Relaxed point defects in InAsS4 (I-4)

Each is one defect in a periodic cell, named by the atoms that it adds and removes. Nearby atoms may have rearranged, and its site needn't be the most stable one. Unless it was free, the lattice is the bulk crystal's, which may come from another functional.

Ti in place of one In atom (As8In7S32Ti, charge +1), relaxed in r2SCAN:
48
Lattice="-11.6777 0 0 0 -11.6777 0 -5.8389 -5.8389 9.2984" pbc="T T T"
In -5.855 -11.685 0.024
S -1.241 -10.067 1.106
S -7.218 -4.113 1.146
S -1.414 -4.113 1.118
S -10.437 -1.559 1.083
S -7.249 -9.972 1.168
S -4.46 -7.551 1.177
S -10.24 -7.527 1.16
S -4.432 -1.689 1.173
As -5.845 -8.77 2.322
As -11.588 -8.737 2.332
As -11.743 -2.914 2.303
As -5.825 -2.918 2.309
S -10.409 -4.266 3.342
S -4.629 -10.182 3.449
S -12.924 -7.397 3.385
S -12.892 -13.221 3.523
S -7.032 -13.188 3.452
S -10.451 -10.125 3.539
S -7.039 -7.368 3.489
S -4.626 -4.321 3.464
In -8.76 -14.548 4.606
In -2.916 -8.803 4.611
In -2.959 -14.6 4.665
In -8.703 -8.757 4.7
S -10.143 -12.872 5.808
S -4.318 -12.868 5.823
S -13.197 -10.458 5.835
S -4.302 -7.058 5.758
S -7.412 -4.626 5.767
S -7.335 -10.471 5.866
S -10.13 -7.123 5.939
S -13.251 -4.605 5.905
As -14.596 -11.67 6.982
As -8.743 -11.693 6.991
As -14.6 -5.917 6.97
As -8.792 -5.774 6.981
S -13.391 -13.072 8.123
S -7.53 -13.099 8.129
S -15.816 -10.276 8.13
S -9.951 -10.306 8.146
S -15.932 -16.267 8.196
S -9.989 -16.099 8.158
S -13.398 -7.267 8.152
S -7.442 -7.092 8.189
Ti -5.862 -17.5 9.283
In -11.681 -11.685 9.295
In -5.837 -11.682 9.275

Ti in place of one In atom (As8In7S32Ti, charge -1), loosely relaxed in r2SCAN:
48
Lattice="-11.6777 0 0 0 -11.6777 0 -5.8389 -5.8389 9.2984" pbc="T T T"
Ti -11.338 -11.61 0.577
S -1.33 -9.955 0.972
S -7.267 -9.977 1.113
S -4.465 -7.564 1.068
S -7.244 -4.143 1.143
S -10.359 -7.426 1.157
S -1.337 -4.076 1.191
S -4.51 -1.666 1.217
S -10.08 -1.61 1.715
As -5.84 -8.784 2.24
As -11.809 -8.651 2.225
As -5.863 -2.949 2.339
As -11.608 -2.98 2.468
S -10.565 -10.112 3.276
S -4.595 -10.168 3.367
S -7.026 -7.401 3.416
S -13.019 -7.305 3.43
S -4.615 -4.373 3.411
S -12.922 -13.292 3.573
S -7.082 -13.348 3.585
S -10.591 -4.469 3.704
In -8.882 -8.698 4.506
In -2.997 -8.735 4.62
In -2.983 -2.984 4.67
In -8.775 -3.123 4.808
S -10.206 -6.878 5.447
S -10.136 -12.849 5.711
S -4.354 -12.897 5.798
S -13.251 -10.447 5.753
S -7.447 -10.313 5.773
S -4.418 -7.085 5.821
S -13.328 -4.705 5.887
S -7.375 -4.687 6.026
As -14.632 -11.66 6.915
As -8.79 -11.619 6.882
As -8.775 -6.11 7.045
As -14.683 -5.959 7.042
S -10.108 -16.227 7.963
S -7.55 -12.992 8.028
S -15.859 -10.242 8.019
S -13.428 -13.039 8.09
S -10.02 -10.259 8.065
S -13.407 -7.354 8.106
S -15.771 -16.284 8.366
S -6.715 -7.102 8.815
In -5.88 -11.591 9.228
In -11.728 -5.861 9.211
In -11.69 -11.669 9.253

Ti in place of one In atom (As8In7S32Ti, charge -3), loosely relaxed in r2SCAN:
48
Lattice="-11.6777 0 0 0 -11.6777 0 -5.8389 -5.8389 9.2984" pbc="T T T"
In -11.659 -5.87 0.02
In -5.827 -5.73 0.022
Ti -10.684 -11.446 0.175
S -0.854 -10.204 1.001
S -4.783 -1.595 1.127
S -10.168 -7.513 1.185
S -7.347 -4.1 1.168
S -4.491 -7.319 1.285
S -1.334 -4.323 1.307
S -8.245 -10.951 1.466
S -9.427 -12.683 1.652
As -6.051 -8.761 2.006
As -11.44 -2.946 2.135
As -11.566 -8.756 2.318
As -5.941 -2.938 2.376
S -4.71 -10.141 3.171
S -12.996 -7.411 3.217
S -12.807 -13.236 3.271
S -4.545 -4.307 3.296
S -7.035 -7.362 3.497
S -10.555 -4.371 3.659
S -10.49 -9.955 3.758
S -6.992 -13.451 3.859
In -3.057 -8.811 4.369
In -2.793 -2.896 4.415
In -8.731 -8.509 4.824
In -8.875 -3.13 4.911
S -13.175 -4.812 5.349
S -4.436 -7.016 5.388
S -4.233 -12.906 5.695
S -13.254 -10.363 5.71
S -10.111 -12.767 5.806
S -7.352 -10.324 5.922
S -10.223 -6.994 6.006
S -7.653 -4.573 6.44
As -14.653 -5.874 6.541
As -14.581 -11.65 6.852
As -8.732 -11.6 7.008
S -15.668 -15.988 7.626
As -9.053 -5.891 7.596
S -13.601 -7.356 7.728
S -13.29 -12.967 8.013
S -15.851 -10.327 8.04
S -10.691 -16.071 8.148
S -7.513 -13.055 8.084
S -9.95 -10.194 8.152
S -6.049 -7.097 8.571
In -12.258 -5.902 9.262

Ti in place of one In atom (As8In7S32Ti, charge -2, atomic moments summing to 0.7 μB), loosely relaxed in r2SCAN:
48
Lattice="-11.6777 0 0 0 -11.6777 0 -5.8389 -5.8389 9.2984" pbc="T T T"
In -6.347 -0.077 0.013
Ti -10.557 -11.456 0.34
S -0.839 -10.308 1.035
S -10.227 -7.547 1.119
S -4.491 -7.306 1.229
S -7.321 -4.065 1.16
S -4.709 -1.6 1.158
S -1.399 -4.41 1.343
S -8.201 -10.965 1.531
S -9.296 -12.704 1.779
As -6.081 -8.697 1.974
As -11.596 -2.968 2.105
As -11.624 -8.755 2.282
As -5.888 -2.955 2.377
S -4.788 -10.127 3.136
S -13.104 -7.443 3.125
S -12.828 -13.262 3.327
S -4.505 -4.345 3.285
S -7.027 -7.277 3.463
S -10.439 -4.357 3.536
S -10.522 -9.924 3.73
S -6.9 -13.465 3.894
In -3.1 -8.867 4.349
In -2.848 -2.916 4.486
In -8.771 -8.428 4.719
In -8.829 -3.089 4.907
S -4.41 -7.057 5.45
S -13.183 -4.79 5.438
S -4.269 -12.906 5.714
S -10.104 -12.714 5.713
S -13.265 -10.385 5.675
S -10.27 -6.786 5.756
S -7.386 -10.19 5.894
S -7.661 -4.548 6.485
As -14.617 -5.936 6.599
As -14.584 -11.654 6.849
As -8.76 -11.515 6.933
As -9.117 -5.907 7.495
S -15.782 -16.121 7.667
S -13.562 -7.385 7.815
S -13.299 -12.966 8.011
S -7.548 -12.979 8.006
S -15.839 -10.3 8.028
S -10.006 -10.138 8.078
S -10.666 -16.067 8.17
S -5.833 -7.39 9.011
In -5.827 -11.693 9.252
In -11.668 -11.544 9.285

Ti in place of one In atom (As8In7S32Ti, atomic moments summing to 0.8 μB), loosely relaxed in r2SCAN:
48
Lattice="-11.6777 0 0 0 -11.6777 0 -5.8389 -5.8389 9.2984" pbc="T T T"
Ti -11.677 -11.679 0.007
In -5.846 -0.003 -0.001
S -1.256 -10.081 1.13
S -1.41 -4.152 1.142
S -7.214 -4.119 1.146
S -10.401 -1.59 1.11
S -7.246 -9.976 1.163
S -4.459 -7.55 1.181
S -10.249 -7.517 1.173
S -4.435 -1.685 1.183
As -5.846 -8.776 2.322
As -11.624 -8.746 2.321
As -11.711 -2.932 2.3
As -5.827 -2.916 2.314
S -7.057 -13.204 3.45
S -4.621 -10.177 3.448
S -12.897 -7.375 3.435
S -10.444 -4.308 3.414
S -12.899 -13.246 3.51
S -10.439 -10.121 3.524
S -7.035 -7.378 3.493
S -4.633 -4.318 3.475
In -2.902 -8.785 4.604
In -8.771 -2.909 4.612
In -8.733 -8.746 4.699
In -2.936 -2.942 4.676
S -10.133 -12.867 5.794
S -4.315 -12.882 5.817
S -13.2 -10.469 5.819
S -4.282 -7.065 5.76
S -7.398 -4.612 5.79
S -7.34 -10.45 5.866
S -10.136 -7.073 5.889
S -13.215 -4.611 5.879
As -14.597 -11.675 6.971
As -8.735 -11.693 6.981
As -14.591 -5.891 6.979
As -8.761 -5.8 7
S -9.987 -16.101 8.148
S -13.388 -13.072 8.119
S -7.522 -13.099 8.114
S -15.814 -10.281 8.119
S -9.954 -10.31 8.138
S -13.361 -7.268 8.125
S -15.931 -16.262 8.18
S -7.421 -7.111 8.189
In -11.678 -11.689 9.292
In -5.832 -11.686 9.287

Ge in place of one As atom (As7GeIn8S32, charge +1), relaxed in r2SCAN:
48
Lattice="-11.6777 0 0 0 -11.6777 0 -5.8389 -5.8389 9.2984" pbc="T T T"
In -5.844 -11.677 0.055
In -5.834 -5.864 0.061
S -1.438 -10.063 0.949
S -10.244 -7.409 0.979
S -1.406 -4.126 1.111
S -10.282 -1.691 1.134
S -7.246 -9.965 1.233
S -7.229 -4.127 1.168
S -4.44 -1.708 1.189
S -4.42 -7.547 1.264
Ge -11.675 -8.748 1.806
As -11.678 -2.921 2.269
As -5.833 -2.927 2.329
As -5.835 -8.767 2.383
S -12.898 -13.214 3.419
S -10.464 -4.317 3.413
S -7.041 -13.206 3.48
S -4.646 -10.214 3.504
S -7.044 -7.323 3.489
S -4.626 -4.334 3.469
S -10.99 -9.578 3.851
S -12.374 -7.953 3.867
In -14.562 -2.965 4.605
In -8.794 -2.893 4.6
In -14.636 -8.991 4.845
In -8.731 -8.533 4.836
S -7.495 -10.473 5.69
S -4.188 -7.034 5.681
S -10.237 -12.887 5.753
S -10.191 -6.833 5.84
S -13.12 -4.64 5.773
S -4.284 -12.997 5.86
S -13.163 -10.664 5.88
S -7.383 -4.514 5.878
As -8.859 -11.676 6.911
As -14.498 -5.855 6.922
As -14.575 -11.824 7.041
As -8.775 -5.702 7.032
S -15.789 -16.171 8.022
S -7.561 -13.037 8.002
S -15.755 -10.285 8.04
S -7.604 -7.245 8.034
S -10.009 -10.296 8.126
S -13.344 -7.247 8.118
S -9.995 -16.052 8.238
S -13.359 -13.165 8.239
In -5.884 -11.584 9.118
In -5.818 -5.926 9.125

Ge in place of one As atom (As15GeIn16S64, charge -1), relaxed in r2SCAN:
96
Lattice="0 -11.6777 -9.2984 -11.6777 0 -9.2984 11.6777 0 -9.2984" pbc="T T T"
S 1.219 -10.195 -24.411
In 2.868 -8.807 -23.302
S -1.538 -10.472 -22.098
S 1.535 -7.038 -22.104
S 4.307 -10.446 -22.048
As -2.922 -11.666 -20.936
As 2.926 -11.674 -20.92
S -4.137 -10.284 -19.774
S 1.701 -10.29 -19.768
S 7.525 -10.29 -19.801
S -1.701 -7.222 -19.771
S 4.138 -7.233 -19.775
S 1.721 -4.455 -19.768
In -5.838 -11.671 -18.595
In 5.842 -11.674 -18.603
In 0.001 -5.83 -18.606
In 5.838 -5.842 -18.597
In 11.627 -11.627 -18.543
S 1.365 -1.714 -17.457
S -7.231 -9.967 -17.423
S -1.389 -9.973 -17.424
S 4.454 -9.972 -17.422
S 10.24 -9.968 -17.446
S -4.453 -7.54 -17.422
S 1.386 -7.54 -17.423
S 7.232 -7.545 -17.425
S -1.395 -4.144 -17.415
S 4.449 -4.132 -17.423
As -5.839 -8.759 -16.266
As -0.001 -8.757 -16.271
As 5.842 -8.755 -16.267
As 0 -2.917 -16.278
As 5.837 -2.918 -16.267
S -4.611 -10.154 -15.13
S 1.218 -10.145 -15.123
S 7.047 -10.12 -15.09
S -7.043 -7.393 -15.09
S -1.217 -7.369 -15.12
S 4.616 -7.36 -15.131
S 10.468 -7.319 -15.099
S -4.625 -4.308 -15.128
S 1.217 -4.304 -15.122
S 7.055 -4.312 -15.125
S -1.21 -1.525 -15.124
S 4.621 -1.523 -15.123
In 8.809 -8.703 -14.001
In -2.916 -2.917 -13.956
In -2.926 -8.756 -13.938
In 2.927 -8.757 -13.944
In 2.918 -2.913 -13.941
S -1.535 -10.458 -12.775
S 4.302 -10.476 -12.779
S 1.536 -7.055 -12.778
S -4.304 -7.035 -12.779
S -7.365 -4.616 -12.773
S -1.529 -4.617 -12.774
S 4.31 -4.628 -12.794
S -4.312 -1.22 -12.776
S 7.37 -1.21 -12.794
S 7.369 -7.063 -12.75
S 10.145 -4.6 -12.744
S 1.531 -1.23 -12.745
As -8.757 -5.851 -11.638
As -2.91 -5.834 -11.61
As 2.921 -5.831 -11.625
As 8.751 -5.836 -11.621
As -8.769 0.001 -11.607
As 8.76 -0.008 -11.624
S 4.156 -7.226 -10.504
S -4.142 -4.443 -10.472
S 1.694 -4.446 -10.5
S 7.549 -4.446 -10.452
S -7.535 -1.391 -10.473
S -1.72 -1.382 -10.47
S 4.129 -1.387 -10.455
S 9.988 -1.39 -10.497
S 1.719 -10.293 -10.442
S -1.717 -7.218 -10.449
In 0.05 -5.884 -9.25
In 5.835 -5.839 -9.304
In -0.001 -0.005 -9.307
S -1.363 -4.121 -8.158
S 1.437 -7.536 -8.144
S 4.444 -4.134 -8.126
S -4.451 -1.703 -8.121
S 1.397 -1.691 -8.117
S 7.23 -1.7 -8.123
Ge 0 -8.755 -6.977
As 0.004 -2.919 -6.98
As 5.837 -2.918 -6.979
S 1.213 -4.31 -5.823
S -1.215 -1.532 -5.826
S 4.624 -1.53 -5.824
In -2.918 -2.922 -4.65
In 2.914 -2.918 -4.648
S 1.527 -1.215 -3.471

Ge in place of one As atom (As15GeIn16S64, atomic moments summing to 0.6 μB), relaxed in r2SCAN:
96
Lattice="0 -11.6777 -9.2984 -11.6777 0 -9.2984 11.6777 0 -9.2984" pbc="T T T"
S 1.214 -10.187 -24.367
In 2.925 -8.806 -23.269
S -1.54 -10.442 -22.079
S 1.537 -7.076 -22.092
S 4.329 -10.473 -22.044
As -2.915 -11.674 -20.932
S -4.128 -10.295 -19.767
S 1.717 -10.299 -19.764
S 7.515 -10.302 -19.803
S -1.719 -7.224 -19.771
S 4.126 -7.233 -19.773
S 1.696 -4.463 -19.788
In 11.631 -11.655 -18.597
In -0.01 -5.841 -18.603
S 10.254 -9.957 -17.469
S -7.23 -9.974 -17.426
S -1.39 -9.975 -17.426
S 4.447 -9.973 -17.427
S -4.447 -7.546 -17.427
S 1.385 -7.539 -17.425
S 7.23 -7.543 -17.428
S -1.389 -4.124 -17.43
S 4.443 -4.135 -17.437
S 1.376 -1.683 -17.432
Ge -11.67 -8.769 -16.274
As -5.837 -8.759 -16.276
As -0.003 -8.757 -16.274
As 5.839 -8.761 -16.279
As 0.003 -2.911 -16.277
S -4.626 -10.15 -15.123
S 1.215 -10.144 -15.124
S 7.055 -10.138 -15.119
S -7.05 -7.383 -15.113
S -1.22 -7.375 -15.118
S 4.626 -7.372 -15.125
S -4.628 -4.309 -15.117
S 1.212 -4.302 -15.124
S 7.05 -4.315 -15.135
S -1.217 -1.529 -15.119
S 4.619 -1.534 -15.135
S 10.516 -7.366 -15.019
In 8.752 -8.717 -13.971
In 8.748 -2.922 -13.954
In -2.924 -8.766 -13.939
In 2.92 -8.756 -13.946
In -8.755 -2.921 -13.941
In -2.923 -2.923 -13.945
In 2.924 -2.924 -13.945
S -1.534 -10.474 -12.778
S 4.308 -10.463 -12.775
S -4.307 -7.052 -12.772
S 1.533 -7.046 -12.781
S 7.348 -7.042 -12.758
S -7.364 -4.628 -12.774
S -1.528 -4.624 -12.774
S 4.324 -4.628 -12.795
S -4.31 -1.213 -12.777
S 7.35 -1.214 -12.802
S 10.139 -4.594 -12.745
S 1.535 -1.247 -12.74
As 2.915 -11.673 -11.622
As -8.761 -5.851 -11.639
As -2.914 -5.843 -11.618
As 2.932 -5.833 -11.636
As 8.745 -5.827 -11.62
As 2.931 -0.015 -11.615
As 8.742 -0.013 -11.64
S 1.694 -10.291 -10.473
S -1.697 -7.232 -10.472
S 4.16 -7.223 -10.504
S -4.133 -4.453 -10.47
S 1.709 -4.446 -10.493
S 7.544 -4.439 -10.453
S -7.546 -1.388 -10.477
S -1.698 -1.385 -10.482
S 4.13 -1.406 -10.451
S 9.963 -1.403 -10.5
In 0.039 -5.872 -9.29
In -5.843 -5.843 -9.305
In 5.839 -5.838 -9.298
In -5.841 -0.003 -9.301
In 0.005 -0.002 -9.298
In 5.836 -0.008 -9.297
S 1.431 -7.541 -8.146
S -1.377 -4.157 -8.132
S 4.445 -4.138 -8.117
S -4.449 -1.709 -8.133
S 1.39 -1.714 -8.125
S 7.234 -1.701 -8.115
As -5.842 -2.924 -6.984
As -0.002 -2.931 -6.978
As 5.839 -2.92 -6.975
S 1.218 -4.315 -5.822
S -1.213 -1.542 -5.825
S 4.627 -1.534 -5.817
S 1.528 -1.212 -3.479

Mn in place of one In atom (As8In7MnS32, charge +4, atomic moments summing to 1.7 μB), loosely relaxed in r2SCAN:
48
Lattice="-11.6777 0 0 0 -11.6777 0 -5.8389 -5.8389 9.2984" pbc="T T T"
In -5.826 -5.826 0.009
In -5.834 -11.669 0.058
S -10.251 -7.673 1.036
S -1.426 -4.053 1.024
S -1.16 -10.414 1.123
S -7.279 -9.959 1.134
S -7.175 -4.058 1.146
S -10.497 -1.345 1.059
S -4.49 -7.569 1.204
S -4.383 -1.654 1.2
As -11.572 -8.776 2.308
As -5.919 -8.753 2.344
As -11.771 -2.968 2.305
As -5.772 -2.897 2.338
S -13.147 -7.5 3.018
S -10.251 -4.246 3.107
S -6.97 -13.157 3.483
S -4.758 -10.19 3.519
S -7.117 -7.34 3.487
S -4.59 -4.325 3.492
S -12.792 -13.278 3.615
S -10.551 -10.098 3.659
In -8.749 -14.518 4.586
In -2.931 -8.855 4.57
In -2.993 -14.559 4.708
In -8.695 -8.775 4.74
S -4.216 -6.941 5.622
S -7.421 -4.682 5.666
S -10.186 -12.899 5.793
S -4.322 -12.738 5.778
S -7.315 -10.55 5.814
S -13.157 -10.372 5.87
S -10.09 -7.259 6.206
S -13.296 -4.377 6.227
As -8.745 -11.743 6.96
As -14.585 -11.591 6.973
As -14.564 -5.931 6.973
As -8.773 -5.739 6.967
S -7.531 -13.143 8.105
S -13.415 -13.012 8.138
S -16.238 -16.364 8.175
S -9.896 -10.334 8.158
S -15.84 -10.243 8.155
S -7.173 -7.034 8.157
S -9.857 -16.098 8.264
S -13.484 -7.256 8.262
In -5.848 -11.714 9.233
Mn -5.851 -5.876 9.277

Mn in place of one In atom (As8In7MnS32, charge +2, atomic moments summing to 1.9 μB), loosely relaxed in r2SCAN:
48
Lattice="-11.6777 0 0 0 -11.6777 0 -5.8389 -5.8389 9.2984" pbc="T T T"
In -5.845 -11.676 0.033
In -5.84 -5.841 0.005
S -10.512 -1.421 1.042
S -1.164 -10.263 1.083
S -7.283 -9.982 1.136
S -10.232 -7.617 1.104
S -7.191 -4.077 1.137
S -1.436 -4.08 1.083
S -4.483 -7.57 1.176
S -4.391 -1.664 1.156
As -11.552 -8.785 2.329
As -5.893 -8.769 2.303
As -11.778 -2.921 2.303
As -5.785 -2.896 2.293
S -13.059 -7.479 3.148
S -10.292 -4.216 3.165
S -6.972 -13.163 3.455
S -4.715 -10.195 3.462
S -7.096 -7.369 3.467
S -4.589 -4.308 3.451
S -12.842 -13.257 3.612
S -10.483 -10.12 3.636
In -8.727 -14.508 4.584
In -2.941 -8.855 4.568
In -3.006 -14.565 4.707
In -8.67 -8.78 4.749
S -4.267 -7.007 5.651
S -7.399 -4.647 5.688
S -10.148 -12.896 5.807
S -4.34 -12.774 5.799
S -7.296 -10.51 5.877
S -13.188 -10.4 5.863
S -10.078 -7.213 6.129
S -13.317 -4.464 6.133
As -8.732 -11.722 6.986
As -14.599 -11.623 6.99
As -14.614 -5.957 6.976
As -8.755 -5.73 6.968
S -7.516 -13.12 8.134
S -13.412 -13.034 8.131
S -16.133 -16.361 8.218
S -9.923 -16.088 8.194
S -15.83 -10.256 8.163
S -9.926 -10.337 8.152
S -13.454 -7.276 8.21
S -7.295 -7.016 8.227
In -5.836 -11.697 9.275
Mn -5.865 -5.849 9.291

Mn in place of one In atom (As8In7MnS32, atomic moments summing to 3.7 μB), relaxed in r2SCAN:
48
Lattice="-11.6777 0 0 0 -11.6777 0 -5.8389 -5.8389 9.2984" pbc="T T T"
Mn -0.014 -11.668 0.013
In -5.847 -11.684 0.05
S -1.254 -9.938 0.923
S -10.408 -1.676 0.95
S -1.42 -4.166 1.135
S -7.244 -9.957 1.182
S -10.249 -7.471 1.18
S -4.45 -7.53 1.194
S -7.219 -4.126 1.152
S -4.43 -1.699 1.208
As -11.64 -8.753 2.242
As -11.698 -2.91 2.22
As -5.841 -8.752 2.333
As -5.831 -2.93 2.326
S -10.418 -4.274 3.339
S -12.928 -7.396 3.367
S -12.873 -13.238 3.461
S -7.054 -13.229 3.481
S -10.471 -10.127 3.458
S -4.622 -10.139 3.482
S -7.054 -7.368 3.497
S -4.624 -4.326 3.481
In -14.589 -8.746 4.648
In -14.591 -2.941 4.646
In -8.77 -2.935 4.644
In -8.769 -8.744 4.667
S -10.149 -12.875 5.777
S -4.297 -12.88 5.778
S -13.191 -10.451 5.812
S -7.364 -10.446 5.827
S -4.312 -7.045 5.838
S -13.257 -4.606 5.945
S -7.39 -4.631 5.856
S -10.134 -7.101 5.951
As -14.586 -11.677 6.946
As -8.752 -11.684 6.952
As -14.621 -5.883 7.069
As -8.759 -5.821 7.065
S -10.029 -16.104 8.139
S -13.373 -13.067 8.098
S -7.542 -13.089 8.09
S -15.8 -10.286 8.097
S -9.972 -10.311 8.115
S -13.341 -7.269 8.141
S -15.816 -16.262 8.37
S -7.544 -7.099 8.362
In -5.839 -11.68 9.244
In -11.678 -11.688 9.293

Mn in place of one In atom (As8In7MnS32, charge -2, atomic moments summing to 3.7 μB), loosely relaxed in r2SCAN:
48
Lattice="-11.6777 0 0 0 -11.6777 0 -5.8389 -5.8389 9.2984" pbc="T T T"
In -5.931 -0.014 0.003
In -0.095 -5.978 0.087
S -9.81 -12.045 0.99
S -7.264 -4.188 1.137
S -1.324 -9.922 1.155
S -4.48 -7.541 1.209
S -4.527 -1.731 1.162
S -7.354 -10.131 1.332
S -10.265 -7.578 1.262
S -1.466 -4.391 1.311
As -11.546 -2.976 2.038
As -5.874 -8.817 2.328
As -5.899 -2.957 2.313
As -11.684 -8.779 2.4
S -12.849 -13.267 3.256
S -7.184 -13.295 3.435
S -4.6 -10.174 3.471
S -7.048 -7.41 3.524
S -10.587 -4.397 3.532
S -4.684 -4.299 3.509
S -12.868 -7.361 3.568
S -10.557 -10.1 3.732
In -2.803 -2.911 4.466
In -14.577 -8.782 4.649
In -8.867 -3.072 4.604
In -8.748 -8.759 4.74
S -4.266 -12.943 5.74
S -13.189 -4.681 5.653
S -10.148 -12.912 5.757
S -4.308 -7.082 5.769
S -13.239 -10.487 5.908
S -7.36 -10.498 5.875
S -7.402 -4.595 5.902
S -10.068 -7.084 6.003
As -14.601 -5.803 6.874
As -8.762 -11.761 6.962
As -14.654 -11.733 6.985
As -8.681 -5.852 7.141
S -15.853 -16.016 7.839
S -13.312 -7.225 7.927
S -7.579 -13.191 8.089
S -13.431 -13.12 8.15
S -10.011 -10.365 8.084
S -9.995 -16.142 8.239
S -15.931 -10.409 8.15
S -7.33 -7.039 8.299
Mn -17.341 -17.139 9.209
In -11.701 -11.728 9.278

Mn in place of one In atom (As8In7MnS32, charge -4, atomic moments summing to 3.6 μB), loosely relaxed in r2SCAN:
48
Lattice="-11.6777 0 0 0 -11.6777 0 -5.8389 -5.8389 9.2984" pbc="T T T"
In -0.229 -5.736 0.117
Mn -11.251 -11.612 0.244
S -1.221 -10.014 0.949
S -7.214 -4.175 1.089
S -4.452 -1.717 1.142
S -10.367 -7.444 1.179
S -7.226 -10.067 1.276
S -4.426 -7.549 1.303
S -9.977 -1.28 1.381
S -1.709 -4.531 1.576
As -11.818 -2.757 1.891
As -11.73 -8.763 2.238
As -5.856 -2.944 2.284
As -5.834 -8.813 2.383
S -10.619 -4.253 3.323
S -7.101 -13.27 3.417
S -12.883 -13.17 3.441
S -10.516 -10.124 3.447
S -13.01 -7.465 3.438
S -4.631 -10.204 3.544
S -7.069 -7.425 3.509
S -4.664 -4.315 3.46
In -8.893 -3.059 4.491
In -2.853 -2.894 4.531
In -8.93 -8.682 4.667
In -14.59 -8.845 4.765
S -10.119 -12.802 5.621
S -10.218 -6.871 5.626
S -13.215 -4.694 5.673
S -4.304 -12.993 5.79
S -4.296 -7.051 5.825
S -7.457 -10.304 5.87
S -7.453 -4.521 5.854
S -13.286 -10.511 5.976
As -8.788 -11.69 6.911
As -8.706 -5.944 7.045
As -14.567 -5.806 6.961
As -14.707 -11.783 7.177
S -10.099 -16.112 7.996
S -7.571 -13.084 8.026
S -13.313 -7.231 8.038
S -15.732 -16.118 8.143
S -13.149 -13.301 8.063
S -10.045 -10.349 8.087
S -16.188 -10.153 8.196
In -11.653 -5.819 9.245
In -11.682 -11.802 9.271
S -6.882 -7.341 9.261

Mn in place of one In atom (As8In7MnS32, charge -3, atomic moments summing to 2.9 μB), loosely relaxed in r2SCAN:
48
Lattice="-11.6777 0 0 0 -11.6777 0 -5.8389 -5.8389 9.2984" pbc="T T T"
In -11.646 -6.343 0.05
S -10.026 -11.767 0.665
S -1.428 -4.718 1.147
S -7.306 -4.13 1.14
S -7.206 -9.999 1.229
S -4.471 -1.672 1.159
S -4.471 -7.458 1.268
S -1.382 -10.015 1.595
S -10.154 -7.636 1.603
As -11.549 -3.17 1.717
As -5.896 -2.897 2.267
As -5.805 -8.784 2.382
As -11.595 -8.824 2.687
S -12.863 -13.421 2.858
S -10.497 -4.387 3.301
S -7.178 -13.211 3.37
S -4.559 -10.145 3.522
S -4.7 -4.258 3.457
S -7.04 -7.449 3.575
S -12.817 -7.408 3.792
S -10.45 -10.23 3.889
In -14.329 -3.012 4.334
In -8.965 -2.92 4.496
In -8.629 -8.872 4.918
In -14.652 -8.701 4.87
S -4.08 -12.957 5.545
S -13.128 -4.714 5.59
S -7.528 -4.669 5.598
S -10.166 -12.867 5.739
S -4.325 -6.966 5.911
S -13.22 -10.456 5.953
S -10.089 -7.177 6.039
S -7.329 -10.556 6.108
As -14.571 -11.821 6.947
As -8.804 -5.717 7.001
As -14.626 -5.586 7.057
As -8.765 -11.887 7.222
S -6.682 -13.973 7.879
S -13.271 -7.164 7.917
S -10.124 -15.987 8.019
S -5.111 -15.288 7.994
S -10.206 -10.353 7.977
S -13.38 -13.211 8.136
S -15.884 -10.606 8.183
S -7.532 -6.729 8.423
In -11.699 -5.839 9.228
Mn -6.004 -16.873 9.297
In -11.756 -11.693 9.29

Mn in place of one In atom (As8In7MnS32, charge -1, atomic moments summing to 4.5 μB), loosely relaxed in r2SCAN:
48
Lattice="-11.6777 0 0 0 -11.6777 0 -5.8389 -5.8389 9.2984" pbc="T T T"
In -11.683 -5.834 0.036
S -7.224 -9.967 1.149
S -1.305 -9.972 1.088
S -10.385 -1.66 1.097
S -10.267 -7.494 1.219
S -4.446 -7.535 1.186
S -7.221 -4.132 1.159
S -1.415 -4.149 1.189
S -4.446 -1.695 1.172
As -11.669 -8.783 2.291
As -5.83 -8.776 2.322
As -11.684 -2.88 2.283
As -5.836 -2.912 2.318
S -12.918 -13.209 3.48
S -7.078 -13.212 3.452
S -10.431 -10.151 3.463
S -4.596 -10.162 3.454
S -12.852 -7.388 3.495
S -7.035 -7.393 3.49
S -10.502 -4.293 3.466
S -4.634 -4.3 3.483
In -14.584 -8.745 4.632
In -8.776 -2.944 4.623
In -8.78 -8.746 4.667
In -14.578 -2.939 4.667
S -10.126 -12.871 5.793
S -4.313 -12.91 5.827
S -13.222 -10.469 5.827
S -4.309 -7.071 5.809
S -10.132 -7.005 5.796
S -13.22 -4.657 5.825
S -7.37 -4.588 5.834
S -7.362 -10.428 5.854
As -14.607 -11.687 6.978
As -8.743 -11.677 6.974
As -14.626 -5.849 7.007
As -8.729 -5.836 7.005
S -10.007 -16.113 8.095
S -13.382 -13.08 8.12
S -7.54 -13.069 8.135
S -15.812 -10.296 8.138
S -9.983 -10.298 8.118
S -13.35 -7.259 8.088
S -15.828 -16.22 8.204
S -7.521 -7.147 8.19
Mn -5.856 -17.503 9.289
In -11.679 -11.689 9.295
In -11.681 -5.846 9.263
